Relaxed structures from a DFT study of Hf(OEt)4 adsorbed on Ru(0001), with a quarter layer of O in hcp hollows (2×2)

They can include metastable forms and reference structures, such as a clean host or a free molecule. Learned potentials proposed many of the starting structures, and made any amorphous part.

A slab (C8H20HfO11Ru112), relaxed in vdW-DF2 with the first 56 atoms held:
152
Lattice="14.7878 0 0 -7.3939 12.8066 0 0 0 32.1222" pbc="T T F"
Ru 4.225 0.61 5.181
Ru 11.619 0.61 5.181
Ru -0.529 1.524 5.181
Ru 6.866 1.524 5.181
Ru 2.113 2.439 5.181
Ru 9.506 2.439 5.181
Ru 4.753 3.354 5.181
Ru 12.147 3.354 5.181
Ru 0 4.269 5.181
Ru 7.394 4.269 5.181
Ru 2.64 5.184 5.181
Ru 10.035 5.184 5.181
Ru -2.113 6.098 5.181
Ru 5.282 6.098 5.181
Ru 0.528 7.013 5.181
Ru 7.922 7.013 5.181
Ru -4.225 7.928 5.181
Ru 3.169 7.928 5.181
Ru -1.584 8.843 5.181
Ru 5.81 8.843 5.181
Ru 1.056 9.757 5.181
Ru 8.45 9.757 5.181
Ru -3.697 10.672 5.181
Ru 3.697 10.672 5.181
Ru -1.056 11.587 5.181
Ru 6.337 11.587 5.181
Ru -5.809 12.502 5.181
Ru 1.584 12.502 5.181
Ru 5.809 0.305 7.384
Ru 13.203 0.305 7.384
Ru 1.056 1.22 7.384
Ru 8.45 1.22 7.384
Ru 3.697 2.135 7.384
Ru 11.09 2.135 7.384
Ru -1.056 3.05 7.384
Ru 6.337 3.05 7.384
Ru 1.584 3.963 7.384
Ru 8.979 3.963 7.384
Ru 4.225 4.878 7.384
Ru 11.619 4.878 7.384
Ru -0.528 5.793 7.384
Ru 6.866 5.793 7.384
Ru 2.113 6.708 7.384
Ru 9.506 6.708 7.384
Ru -2.641 7.623 7.384
Ru 4.753 7.623 7.384
Ru 0 8.537 7.384
Ru 7.394 8.537 7.384
Ru -4.753 9.452 7.384
Ru 2.64 9.452 7.384
Ru -2.113 10.367 7.384
Ru 5.282 10.367 7.384
Ru 0.528 11.282 7.384
Ru 7.922 11.282 7.384
Ru -4.225 12.197 7.384
Ru 3.169 12.197 7.384
Ru 4.228 0.603 9.544
Ru 9.503 2.436 9.546
Ru -0.02 4.271 9.521
Ru 5.287 6.101 9.544
Ru -4.23 7.928 9.544
Ru 1.055 9.755 9.549
Ru 6.337 11.586 9.549
Ru 11.639 0.632 9.619
Ru -0.548 1.52 9.624
Ru 6.877 1.491 9.612
Ru 2.133 2.426 9.582
Ru 12.152 3.321 9.61
Ru 4.731 3.358 9.611
Ru 7.417 4.294 9.615
Ru 2.665 5.184 9.581
Ru 10.004 5.189 9.614
Ru -2.1 6.124 9.608
Ru 0.509 7.023 9.62
Ru 7.934 6.982 9.616
Ru 3.17 7.933 9.637
Ru -1.576 8.811 9.617
Ru 5.774 8.847 9.618
Ru 8.468 9.785 9.619
Ru 3.705 10.635 9.616
Ru -3.734 10.678 9.618
Ru -1.033 11.609 9.613
Ru -5.813 12.49 9.639
Ru 1.553 12.507 9.614
Ru 1.666 3.948 11.62
Ru 6.345 3.047 11.677
Ru 11.622 4.876 11.675
Ru 7.391 8.536 11.68
Ru -2.114 10.369 11.677
Ru 3.167 12.192 11.679
Ru 5.923 0.281 11.784
Ru 13.159 0.4 11.788
Ru 8.384 1.142 11.785
Ru 1.061 1.289 11.781
Ru 11.194 2.118 11.79
Ru 3.679 2.237 11.761
Ru -1.142 2.973 11.772
Ru 8.945 4.061 11.788
Ru 4.172 4.792 11.761
Ru 6.98 5.771 11.79
Ru -0.585 5.897 11.767
Ru 2.081 6.643 11.776
Ru 9.44 6.631 11.788
Ru -2.543 7.601 11.787
Ru 4.726 7.717 11.783
Ru -0.079 8.466 11.784
Ru 2.741 9.438 11.788
Ru -4.791 9.556 11.787
Ru 5.206 10.28 11.784
Ru 8.02 11.255 11.791
Ru 0.493 11.383 11.786
Ru -4.289 12.115 11.78
O 4.232 0.617 12.893
O 9.511 2.437 12.915
O 5.28 6.085 12.904
O -4.224 7.932 12.914
O 1.05 9.755 12.91
O 6.327 11.584 12.909
O 0.034 4.265 12.976
O 1.292 1.913 13.997
O 1.969 6.077 13.971
H 1.976 0.01 14.52
H 3.032 7.806 14.462
Hf 1.512 4.006 14.602
H 5.232 2.214 14.781
H -1.737 5.823 14.911
H 14.28 0.076 14.99
C 1.516 0.868 15.016
C 2.438 7.048 14.978
H 0.608 8.218 15.035
H 5.045 4.697 15.239
H -1.659 3.342 15.378
O 3.198 3.835 15.573
C 0.214 0.468 15.708
H 2.242 1.258 15.737
H 3.101 6.518 15.668
C 1.271 7.693 15.726
C 5.312 2.614 15.795
C 4.589 3.959 15.909
C -1.967 5.424 15.903
H 6.371 2.739 16.036
O 0.15 4.162 16.006
H -3.052 5.314 15.982
C -1.291 4.067 16.115
H -0.226 1.318 16.232
H 0.696 6.944 16.273
H 1.659 8.422 16.444
H -6.973 12.491 16.444
H 4.883 1.883 16.484
H -1.637 6.146 16.651
H 4.655 4.342 16.934
H -1.518 3.676 17.112
